Relaxed crystal structures

TlAlF4 (C2/c), relaxed in r2SCAN+rVV10:
{"group": "I2/a", "cell": {"a": 12.532, "b": 5.032, "c": 5.055, "beta": 89.34}, "sites": [["Tl", "4e", 0.25, 0.4842, 0], ["Al", "4a", 0, 0, 0], ["F", "8f", 0.0224, 0.2944, 0.2061], ["F", "8f", 0.1381, 0.9324, 0.0077]]}

BaSrF4 (P4/nmm), relaxed in r2SCAN+rVV10:
{"group": "P4/nmm", "origin": 2, "cell": {"a": 4.201, "c": 12.03}, "sites": [["Ba", "2c", 0.25, 0.25, 0.1329], ["Sr", "2c", 0.75, 0.75, 0.3831], ["F", "2a", 0.75, 0.25, 0], ["F", "4f", 0.75, 0.25, 0.2653], ["F", "2b", 0.75, 0.25, 0.5]]}

SrPbF4 (P4/nmm), relaxed in r2SCAN+rVV10:
{"group": "P4/nmm", "origin": 2, "cell": {"a": 4.118, "c": 11.682}, "sites": [["Pb", "2c", 0.25, 0.25, 0.1279], ["Sr", "2c", 0.75, 0.75, 0.3777], ["F", "2a", 0.75, 0.25, 0], ["F", "4f", 0.75, 0.25, 0.2557], ["F", "2b", 0.75, 0.25, 0.5]]}

TlGaF4 (C2/c), relaxed in r2SCAN+rVV10:
{"group": "I2/a", "cell": {"a": 12.588, "b": 5.169, "c": 5.192, "beta": 89.78}, "sites": [["Tl", "4e", 0.25, 0.4805, 0], ["Ga", "4a", 0, 0, 0], ["F", "8f", 0.0313, 0.3107, 0.191], ["F", "8f", 0.1413, 0.9145, 0.0195]]}

TlGaF4 (Pnma), relaxed in r2SCAN+rVV10:
{"group": "Pbnm", "cell": {"a": 5.167, "b": 5.192, "c": 12.592}, "sites": [["Tl", "4c", 0.4805, 0.9983, 0.25], ["Ga", "4a", 0, 0, 0], ["F", "8d", 0.3107, 0.1914, 0.0314], ["F", "8d", 0.9142, 0.0213, 0.1412]]}

TlGaF4 (Cmcm), relaxed in r2SCAN+rVV10:
{"group": "Cmcm", "cell": {"a": 7.439, "b": 12.527, "c": 7.347}, "sites": [["Tl", "4c", 0, 0.0062, 0.25], ["Tl", "4c", 0, 0.481, 0.25], ["Ga", "8d", 0.25, 0.25, 0], ["F", "8f", 0, 0.2442, 0.0606], ["F", "8g", 0.1957, 0.7834, 0.25], ["F", "16h", 0.2348, 0.3939, 0.5442]]}

KGaF4 (P21/m), relaxed in r2SCAN+rVV10:
{"group": "P2_1/m", "cell": {"a": 7.585, "b": 7.435, "c": 6.322, "beta": 107.68}, "sites": [["K", "2e", 0.367, 0.75, 0.4678], ["K", "2e", 0.8639, 0.75, 0.4484], ["Ga", "2a", 0, 0, 0], ["Ga", "2b", 0.5, 0, 0], ["F", "4f", 0.2493, 0.0501, 0.9972], ["F", "2e", 0.9692, 0.25, 1.0648], ["F", "2e", 0.5639, 0.25, 1.07], ["F", "4f", 0.0828, -0.0425, 0.2991], ["F", "4f", 0.5672, -0.0469, 0.2972]]}
